Relaxed structures: Pm-3m Ti3AlC(100) on Fm-3m MgO(100)

5 cells of Ti3AlC(100) on 10 of MgO(100), with [02-1] along [01-2]; the film is strained by +0.5% and +0.5% in the plane and −0.2% along its normal. The learned potential PET-MAD placed the film on the substrate, for up to three pairs of terminations. DFT then relaxed up to 6 Å on each side of the interface, with the rest of the substrate held and the rest of the film rigid, and the same atoms of each slab alone.

The interface (15 Al, 15 C, 90 Mg, 90 O and 45 Ti atoms), relaxed in r2SCAN+rVV10:
255
Lattice="2.9591 8.8772 0 -8.8772 2.9591 0 0 0 43.2" pbc="T T F"
O -4.441 1.479 6.772
O -1.482 1.479 6.772
Mg -5.921 2.959 6.788
Mg -2.962 2.959 6.788
Mg -0.003 2.959 6.788
O -7.4 4.438 6.772
O -4.441 4.438 6.772
O -1.482 4.438 6.772
O 1.477 4.438 6.772
Mg -5.921 5.918 6.788
Mg -2.962 5.918 6.788
Mg -0.003 5.918 6.788
O -4.441 7.397 6.772
O -1.482 7.397 6.772
O 1.477 7.397 6.772
Mg -5.921 8.877 6.788
Mg -2.962 8.877 6.788
Mg -0.003 8.877 6.788
Mg 2.956 8.877 6.788
O -4.441 10.357 6.772
Mg -4.441 1.479 8.876
Mg -1.482 1.479 8.876
O -5.921 2.959 8.895
O -2.962 2.959 8.895
O -0.003 2.958 8.895
Mg -7.4 4.439 8.876
Mg -4.441 4.439 8.876
Mg -1.482 4.439 8.876
Mg 1.477 4.439 8.876
O -5.921 5.918 8.895
O -2.962 5.918 8.895
O -0.003 5.918 8.895
Mg -4.441 7.397 8.876
Mg -1.482 7.397 8.876
Mg 1.477 7.397 8.876
O -5.921 8.877 8.895
O -2.962 8.877 8.895
O -0.003 8.877 8.895
O 2.956 8.877 8.895
Mg -4.441 10.357 8.876
O -1.481 1.479 10.988
Mg -5.92 2.959 10.97
Mg -2.961 2.959 10.97
Mg -0.002 2.959 10.97
O -7.399 4.438 10.988
O -4.44 4.438 10.988
O -1.481 4.438 10.988
O 1.478 4.438 10.988
Mg -5.92 5.918 10.97
Mg -2.961 5.918 10.97
Mg -0.002 5.918 10.97
O -4.44 7.397 10.988
O -1.481 7.397 10.988
O 1.478 7.397 10.988
Mg -5.92 8.877 10.97
Mg -2.961 8.877 10.97
Mg -0.002 8.877 10.97
Mg 2.957 8.877 10.97
O -4.44 10.356 10.988
O -1.481 10.356 10.988
O 0 0 13.071
Mg -4.439 1.48 13.071
Mg -1.48 1.48 13.071
O -5.918 2.959 13.071
O -2.959 2.959 13.071
O 0 2.959 13.071
Mg -7.398 4.439 13.071
Mg -4.439 4.439 13.071
Mg -1.48 4.439 13.071
Mg 1.48 4.439 13.071
O -5.918 5.918 13.071
O -2.959 5.918 13.071
O 0 5.918 13.071
Mg -4.439 7.398 13.071
Mg -1.479 7.398 13.071
Mg 1.48 7.398 13.071
O -5.918 8.877 13.071
O -2.959 8.877 13.071
O 0 8.877 13.071
Mg -4.439 10.357 13.071
Mg 0 0 15.163
O -4.439 1.48 15.163
O -1.48 1.48 15.163
Mg -5.918 2.959 15.163
Mg -2.959 2.959 15.163
Mg 0 2.959 15.163
O -7.398 4.439 15.163
O -4.439 4.439 15.163
O -1.48 4.439 15.163
O 1.48 4.439 15.163
Mg -5.918 5.918 15.163
Mg -2.959 5.918 15.163
Mg 0 5.918 15.163
O -4.439 7.398 15.163
O -1.479 7.398 15.163
O 1.48 7.398 15.163
Mg -5.918 8.877 15.163
Mg -2.959 8.877 15.163
Mg 0 8.877 15.163
O -4.439 10.357 15.163
O 0 0 17.255
Mg -4.439 1.479 17.255
Mg -1.48 1.48 17.255
O -5.918 2.959 17.255
O -2.959 2.959 17.255
O 0 2.959 17.255
Mg -7.398 4.439 17.255
Mg -4.439 4.439 17.255
Mg -1.48 4.439 17.255
Mg 1.48 4.439 17.255
O -5.918 5.918 17.255
O -2.959 5.918 17.255
O 0 5.918 17.255
Mg -4.439 7.398 17.255
Mg -1.479 7.398 17.255
Mg 1.48 7.398 17.255
O -5.918 8.877 17.255
O -2.959 8.877 17.255
O 0 8.877 17.255
Mg -4.439 10.357 17.255
O -1.474 1.464 19.349
Mg -2.967 2.952 19.336
O -7.402 4.437 19.35
O -4.452 4.447 19.342
O -1.468 4.44 19.343
O -1.474 7.394 19.35
O -1.488 10.342 19.346
Mg -5.927 2.951 19.356
Mg 0.005 2.957 19.353
O 1.479 4.445 19.366
Mg -5.923 5.924 19.36
Mg -2.964 5.926 19.351
Mg 0.004 5.918 19.356
O -4.453 7.402 19.366
O 1.485 7.392 19.366
Mg -5.918 8.875 19.367
Mg -2.966 8.873 19.364
Mg -0.002 8.866 19.356
O -4.448 10.347 19.369
Mg -5.914 11.827 19.359
Mg -4.437 1.48 21.442
Mg -1.506 1.479 21.428
O -2.974 2.939 21.358
O -5.957 2.969 21.441
Mg -7.394 4.441 21.43
Mg -4.431 4.431 21.422
Mg -1.514 4.415 21.407
O -2.95 5.945 21.418
Mg -1.49 7.396 21.445
O 0.039 2.95 21.461
Mg 1.478 4.438 21.481
O -5.96 5.923 21.5
O 0.02 5.935 21.501
Mg -4.442 7.394 21.49
Mg 1.492 7.391 21.465
O 0.002 8.817 21.484
O -5.949 8.877 21.531
O -2.948 8.862 21.473
Mg -4.435 10.339 21.507
O -5.913 11.828 21.49
O -1.514 1.489 23.414
O -4.417 4.41 23.405
O -1.542 4.404 23.372
O -4.433 1.5 23.461
Mg -5.853 2.937 23.545
O -4.427 7.367 23.532
Mg -0.012 0.085 23.57
Mg -0.129 2.949 23.566
Mg -2.975 2.958 23.556
Mg -3 5.864 23.561
Mg -0.159 5.854 23.55
Mg -2.895 8.901 23.639
Mg -0.015 8.949 23.633
O -4.408 10.363 23.602
Mg -5.823 5.837 23.66
Mg -5.803 8.832 23.726
O -7.389 4.42 23.796
O 1.357 4.474 23.782
O -1.461 7.354 23.758
O 1.569 7.429 23.876
Ti 1.082 4.67 25.773
Ti -7.406 4.368 25.879
Ti 1.998 7.595 25.851
Ti -1.367 7.168 26.016
C -0.593 0.817 26.108
C -5.288 4.514 26.138
C -1.052 5.032 26.127
C -5.979 8.637 26.127
C -1.828 9.212 26.172
Ti -4.911 2.427 26.537
Ti -3.92 9.012 26.522
Ti -1.002 2.895 26.566
Ti -3.181 4.739 26.582
Ti -5.396 6.573 26.592
Ti 0.252 9.58 26.632
Ti -0.484 0.753 28.292
Ti -5.387 4.473 28.342
Ti -0.979 5.117 28.292
Al -7.669 6.199 28.312
Ti -6.089 8.669 28.281
Al -3.428 6.846 28.382
Al 0.578 7.459 28.375
Ti -1.759 9.149 28.359
Al -4.089 11.002 28.373
Al -2.947 2.716 28.477
Ti -5.639 6.535 30.346
C -0.566 0.917 30.373
Ti -5.015 2.402 30.408
Ti -0.814 2.987 30.365
Ti -7.365 4.14 30.444
C -5.285 4.48 30.41
Ti -3.214 4.787 30.383
C -1.147 5.05 30.372
C -5.886 8.603 30.364
Ti -3.819 8.893 30.366
C -1.744 9.211 30.421
Ti 0.332 9.48 30.392
Ti -6.173 10.675 30.45
Ti 0.915 5.392 30.451
Ti -1.442 7.129 30.457
Ti -0.557 0.916 32.477
Al -2.928 2.694 32.471
Ti -5.291 4.467 32.477
Ti -1.149 5.059 32.477
Al -7.663 6.245 32.471
Al -3.52 6.837 32.471
Al 0.623 7.428 32.471
Ti -5.883 8.61 32.477
Ti -1.74 9.201 32.477
Al -4.112 10.979 32.471
C -0.562 0.916 34.547
Ti -4.994 2.397 34.534
Ti -0.851 2.989 34.534
Ti -7.368 4.169 34.535
C -5.296 4.467 34.547
Ti -3.225 4.76 34.535
C -1.153 5.059 34.547
Ti 0.918 5.352 34.535
Ti -5.586 6.539 34.534
Ti -1.443 7.131 34.534
C -5.888 8.61 34.547
Ti -3.817 8.903 34.535
C -1.745 9.202 34.547
Ti 0.326 9.495 34.535
Ti -6.178 10.682 34.534
Al -2.924 2.694 36.464
Al -7.659 6.245 36.464
Al -3.516 6.837 36.464
Al 0.627 7.429 36.464
Al -4.108 10.98 36.464
Ti -0.558 0.916 36.553
Ti -5.293 4.467 36.553
Ti -1.15 5.059 36.553
Ti -5.885 8.61 36.553
Ti -1.742 9.202 36.553

The strained slab of Pm-3m Ti3AlC(100) alone (15 Al, 15 C and 45 Ti atoms), relaxed in r2SCAN+rVV10:
75
Lattice="2.9591 8.8772 0 -8.8772 2.9591 0 0 0 24" pbc="T T F"
C -0.619 0.848 6.735
C -5.354 4.398 6.735
C -1.211 4.99 6.735
C -5.945 8.541 6.735
C -1.803 9.133 6.735
Ti -5.058 2.327 7.034
Ti -0.915 2.919 7.034
Ti -7.425 4.103 7.034
Ti -3.282 4.694 7.034
Ti 0.861 5.286 7.034
Ti -5.649 6.47 7.034
Ti -1.507 7.062 7.034
Ti -3.874 8.837 7.034
Ti 0.269 9.429 7.034
Ti -6.241 10.612 7.034
Ti -0.619 0.847 8.963
Al -2.986 2.623 8.951
Ti -5.353 4.398 8.963
Ti -1.211 4.99 8.963
Al -7.721 6.174 8.951
Al -3.578 6.766 8.951
Al 0.565 7.357 8.951
Ti -5.945 8.541 8.963
Ti -1.802 9.133 8.963
Al -4.17 10.908 8.951
C -0.619 0.848 11.038
Ti -5.057 2.327 11.037
Ti -0.915 2.919 11.037
Ti -7.425 4.102 11.037
C -5.354 4.399 11.038
Ti -3.282 4.694 11.037
C -1.211 4.99 11.038
Ti 0.861 5.286 11.037
Ti -5.649 6.47 11.037
Ti -1.506 7.061 11.037
C -5.946 8.541 11.038
Ti -3.874 8.837 11.037
C -1.803 9.133 11.038
Ti 0.269 9.429 11.037
Ti -6.241 10.612 11.037
Ti -0.617 0.846 13.118
Al -2.988 2.624 13.112
Ti -5.351 4.397 13.118
Ti -1.208 4.989 13.118
Al -7.722 6.175 13.112
Al -3.58 6.767 13.112
Al 0.563 7.359 13.112
Ti -5.943 8.54 13.118
Ti -1.8 9.132 13.118
Al -4.171 10.909 13.112
C -0.621 0.847 15.188
Ti -5.054 2.327 15.175
Ti -0.911 2.919 15.175
Ti -7.427 4.099 15.177
C -5.356 4.397 15.188
Ti -3.285 4.691 15.177
C -1.213 4.989 15.188
Ti 0.858 5.282 15.177
Ti -5.646 6.47 15.175
Ti -1.503 7.062 15.175
C -5.948 8.54 15.188
Ti -3.877 8.833 15.177
C -1.805 9.132 15.188
Ti 0.266 9.425 15.177
Ti -6.237 10.612 15.175
Al -2.984 2.625 17.105
Al -7.718 6.176 17.105
Al -3.576 6.767 17.105
Al 0.567 7.359 17.105
Al -4.167 10.91 17.105
Ti -0.618 0.847 17.194
Ti -5.353 4.398 17.194
Ti -1.21 4.989 17.194
Ti -5.944 8.54 17.194
Ti -1.802 9.132 17.194

The interface (15 Al, 15 C, 90 Mg, 90 O and 45 Ti atoms), relaxed in r2SCAN+rVV10:
255
Lattice="2.9591 8.8772 0 -8.8772 2.9591 0 0 0 43.2" pbc="T T F"
O -4.441 1.479 6.704
O -1.482 1.479 6.704
Mg -5.921 2.959 6.72
Mg -2.962 2.959 6.72
Mg -0.003 2.959 6.72
O -7.4 4.438 6.704
O -4.441 4.438 6.704
O -1.482 4.438 6.704
O 1.477 4.438 6.704
Mg -5.921 5.918 6.72
Mg -2.962 5.918 6.72
Mg -0.003 5.918 6.72
O -4.441 7.397 6.704
O -1.482 7.397 6.704
O 1.477 7.397 6.704
Mg -5.921 8.877 6.72
Mg -2.962 8.877 6.72
Mg -0.003 8.877 6.72
Mg 2.956 8.877 6.72
O -4.441 10.357 6.704
Mg -4.441 1.479 8.808
Mg -1.482 1.479 8.808
O -5.921 2.959 8.827
O -2.962 2.959 8.827
O -0.003 2.958 8.827
Mg -7.4 4.439 8.808
Mg -4.441 4.439 8.808
Mg -1.482 4.439 8.808
Mg 1.477 4.439 8.808
O -5.921 5.918 8.827
O -2.962 5.918 8.827
O -0.003 5.918 8.827
Mg -4.441 7.397 8.808
Mg -1.482 7.397 8.808
Mg 1.477 7.397 8.808
O -5.921 8.877 8.827
O -2.962 8.877 8.827
O -0.003 8.877 8.827
O 2.956 8.877 8.827
Mg -4.441 10.357 8.808
O -1.481 1.479 10.92
Mg -5.92 2.959 10.903
Mg -2.961 2.959 10.903
Mg -0.002 2.959 10.903
O -7.399 4.438 10.92
O -4.44 4.438 10.92
O -1.481 4.438 10.92
O 1.478 4.438 10.92
Mg -5.92 5.918 10.903
Mg -2.961 5.918 10.903
Mg -0.002 5.918 10.903
O -4.44 7.397 10.92
O -1.481 7.397 10.92
O 1.478 7.397 10.92
Mg -5.92 8.877 10.903
Mg -2.961 8.877 10.903
Mg -0.002 8.877 10.903
Mg 2.957 8.877 10.903
O -4.44 10.356 10.92
O -1.481 10.356 10.92
O 0 0 13.003
Mg -4.439 1.48 13.003
Mg -1.48 1.48 13.003
O -5.918 2.959 13.003
O -2.959 2.959 13.003
O 0 2.959 13.003
Mg -7.398 4.439 13.003
Mg -4.439 4.439 13.003
Mg -1.48 4.439 13.003
Mg 1.48 4.439 13.003
O -5.918 5.918 13.003
O -2.959 5.918 13.003
O 0 5.918 13.003
Mg -4.439 7.398 13.003
Mg -1.479 7.398 13.003
Mg 1.48 7.398 13.003
O -5.918 8.877 13.003
O -2.959 8.877 13.003
O 0 8.877 13.003
Mg -4.439 10.357 13.003
Mg 0 0 15.095
O -4.439 1.48 15.095
O -1.48 1.48 15.095
Mg -5.918 2.959 15.095
Mg -2.959 2.959 15.095
Mg 0 2.959 15.095
O -7.398 4.439 15.095
O -4.439 4.439 15.095
O -1.48 4.439 15.095
O 1.48 4.439 15.095
Mg -5.918 5.918 15.095
Mg -2.959 5.918 15.095
Mg 0 5.918 15.095
O -4.439 7.398 15.095
O -1.479 7.398 15.095
O 1.48 7.398 15.095
Mg -5.918 8.877 15.095
Mg -2.959 8.877 15.095
Mg 0 8.877 15.095
O -4.439 10.357 15.095
O 0 0 17.187
Mg -4.439 1.479 17.187
Mg -1.48 1.48 17.187
O -5.918 2.959 17.187
O -2.959 2.959 17.187
O 0 2.959 17.187
Mg -7.398 4.439 17.187
Mg -4.439 4.439 17.187
Mg -1.48 4.439 17.187
Mg 1.48 4.439 17.187
O -5.918 5.918 17.187
O -2.959 5.918 17.187
O 0 5.918 17.187
Mg -4.439 7.398 17.187
Mg -1.479 7.398 17.187
Mg 1.48 7.398 17.187
O -5.918 8.877 17.187
O -2.959 8.877 17.187
O 0 8.877 17.187
Mg -4.439 10.357 17.187
O -4.448 1.493 19.27
O -1.466 1.49 19.271
Mg -8.865 2.961 19.285
Mg -5.917 2.974 19.295
Mg -2.96 2.971 19.285
Mg 0.014 2.959 19.295
O -7.381 4.449 19.304
O -1.479 4.439 19.293
O -4.447 4.455 19.303
Mg -5.917 5.919 19.295
Mg -2.973 5.919 19.294
Mg 0.002 5.907 19.284
O -7.388 7.381 19.303
O -4.455 7.389 19.303
O -1.491 7.388 19.27
O 1.491 7.386 19.271
Mg -5.918 8.864 19.295
Mg -2.97 8.876 19.284
Mg 0.001 8.878 19.258
O -4.438 10.358 19.293
Mg -4.443 1.502 21.34
Mg -1.458 1.486 21.344
Mg -1.5 7.392 21.338
Mg 1.487 7.378 21.341
O 0.001 8.878 21.268
O 0.046 2.941 21.429
O -8.858 2.965 21.363
O -5.899 3.005 21.426
O -2.962 2.977 21.361
Mg -7.381 4.431 21.441
Mg -1.479 4.439 21.394
Mg 1.472 4.424 21.44
Mg -4.428 4.456 21.442
O -3.002 5.937 21.423
O 0.006 5.9 21.361
Mg -4.453 7.408 21.442
O -5.936 8.835 21.425
O -2.975 8.874 21.359
Mg -4.438 10.358 21.394
O -5.918 5.92 21.576
Mg -0.001 8.875 23.239
O -1.499 1.426 23.384
O -4.385 1.462 23.38
O -1.48 4.439 23.398
O -1.462 7.449 23.375
O 1.428 7.417 23.379
O -4.436 10.358 23.398
Mg -2.904 2.904 23.471
Mg -0.055 5.975 23.469
Mg 2.905 8.823 23.475
Mg -2.901 8.933 23.465
Mg -5.884 2.891 23.58
Mg -0.069 2.93 23.585
Mg -2.888 5.953 23.575
Mg -5.948 8.95 23.58
O -7.414 4.335 23.785
O -4.33 4.425 23.771
O 1.376 4.463 23.783
Mg -5.912 5.922 23.781
O -4.416 7.507 23.769
Ti -7.519 3.829 26.071
Ti -3.781 4.32 26.075
Ti 0.867 4.589 26.07
Ti -4.29 8.058 26.075
Ti 0.036 8.912 26.228
Al -5.354 1.806 26.331
Al -1.152 2.445 26.337
Al -1.76 6.486 26.324
Al -6.437 10.075 26.331
Al -5.897 5.937 26.617
Ti -0.854 0.317 28.174
Ti -3.23 2.105 28.175
C -7.666 3.572 28.154
C -3.524 4.17 28.155
Ti -1.455 4.465 28.215
C 0.613 4.756 28.153
Ti 0.316 6.821 28.168
C -4.121 8.312 28.155
Ti -2.056 8.608 28.169
C 0.024 8.901 28.219
Ti -4.415 10.38 28.215
Ti 0.88 2.684 28.307
Ti -5.595 3.838 28.305
Ti -3.791 6.241 28.3
Ti -6.193 8.044 28.302
Al -5.295 1.793 30.282
Al -1.165 2.385 30.282
Ti -7.699 3.547 30.255
Ti -3.5 4.138 30.255
Ti 0.59 4.791 30.254
Al -5.893 5.943 30.29
Al -1.745 6.542 30.281
Ti -4.088 8.335 30.254
Ti 0.024 8.9 30.266
Al -6.493 10.091 30.281
Ti -0.865 0.319 32.332
Ti -3.228 2.098 32.331
C -7.671 3.577 32.343
Ti -5.599 3.869 32.332
C -3.528 4.168 32.343
Ti -1.457 4.461 32.332
C 0.615 4.76 32.343
Ti -7.963 5.648 32.331
Ti -3.82 6.24 32.331
Ti 0.323 6.832 32.331
Ti -6.191 8.012 32.332
C -4.12 8.311 32.343
Ti -2.049 8.604 32.332
C 0.023 8.903 32.343
Ti -4.412 10.383 32.331
Al -5.302 1.803 34.419
Al -1.159 2.395 34.419
Ti -7.67 3.577 34.391
Ti -3.527 4.169 34.391
Ti 0.615 4.761 34.391
Al -5.894 5.946 34.419
Al -1.751 6.538 34.419
Ti -4.119 8.312 34.391
Ti 0.024 8.904 34.391
Al -6.485 10.088 34.419
Ti -0.862 0.322 36.308
Ti -3.231 2.096 36.309
Ti -5.597 3.873 36.308
Ti -1.454 4.465 36.308
Ti -7.965 5.647 36.309
Ti -3.822 6.239 36.309
Ti 0.32 6.831 36.309
Ti -6.189 8.016 36.308
Ti -2.046 8.607 36.308
Ti -4.414 10.382 36.309
C -7.667 3.577 36.593
C -3.525 4.169 36.593
C 0.618 4.761 36.593
C -4.116 8.312 36.593
C 0.026 8.904 36.593

The strained slab of Pm-3m Ti3AlC(100) alone (15 Al, 15 C and 45 Ti atoms), relaxed in r2SCAN+rVV10:
75
Lattice="2.9591 8.8772 0 -8.8772 2.9591 0 0 0 24" pbc="T T F"
Ti -7.655 3.591 6.755
Ti -3.512 4.182 6.755
Ti 0.631 4.773 6.755
Ti -4.104 8.324 6.755
Ti 0.039 8.917 6.755
Al -5.288 1.815 6.869
Al -1.145 2.406 6.869
Al -5.88 5.957 6.869
Al -1.737 6.549 6.869
Al -6.472 10.1 6.869
Ti -0.849 0.335 8.803
Ti -3.216 2.11 8.803
C -7.655 3.59 8.792
Ti -5.584 3.886 8.803
C -3.513 4.182 8.792
Ti -1.441 4.478 8.804
C 0.63 4.774 8.792
Ti -7.951 5.661 8.804
Ti -3.808 6.253 8.804
Ti 0.335 6.845 8.804
Ti -6.176 8.028 8.804
C -4.104 8.324 8.792
Ti -2.033 8.62 8.803
C 0.038 8.916 8.792
Ti -4.4 10.396 8.803
Al -5.288 1.814 10.875
Al -1.145 2.406 10.875
Ti -7.655 3.589 10.861
Ti -3.512 4.181 10.861
Ti 0.631 4.773 10.861
Al -5.88 5.957 10.875
Al -1.737 6.549 10.875
Ti -4.104 8.325 10.861
Ti 0.039 8.916 10.861
Al -6.471 10.1 10.875
Ti -0.851 0.333 12.935
Ti -3.215 2.112 12.934
C -7.657 3.591 12.946
Ti -5.586 3.884 12.935
C -3.514 4.183 12.946
Ti -1.443 4.476 12.935
C 0.629 4.775 12.946
Ti -7.949 5.663 12.934
Ti -3.806 6.255 12.934
Ti 0.336 6.846 12.934
Ti -6.178 8.026 12.935
C -4.106 8.325 12.946
Ti -2.035 8.618 12.935
C 0.037 8.917 12.946
Ti -4.398 10.397 12.934
Al -5.288 1.818 15.023
Al -1.145 2.409 15.023
Ti -7.656 3.592 14.994
Ti -3.514 4.184 14.994
Ti 0.629 4.775 14.994
Al -5.88 5.96 15.023
Al -1.737 6.552 15.023
Ti -4.105 8.326 14.994
Ti 0.037 8.918 14.994
Al -6.472 10.103 15.023
Ti -0.849 0.337 16.911
Ti -3.217 2.111 16.912
Ti -5.583 3.887 16.911
Ti -1.44 4.479 16.911
Ti -7.951 5.662 16.912
Ti -3.809 6.253 16.912
Ti 0.334 6.845 16.912
Ti -6.175 8.03 16.911
Ti -2.032 8.622 16.911
Ti -4.4 10.396 16.912
C -7.654 3.592 17.196
C -3.511 4.184 17.196
C 0.632 4.775 17.196
C -4.103 8.326 17.196
C 0.04 8.918 17.196
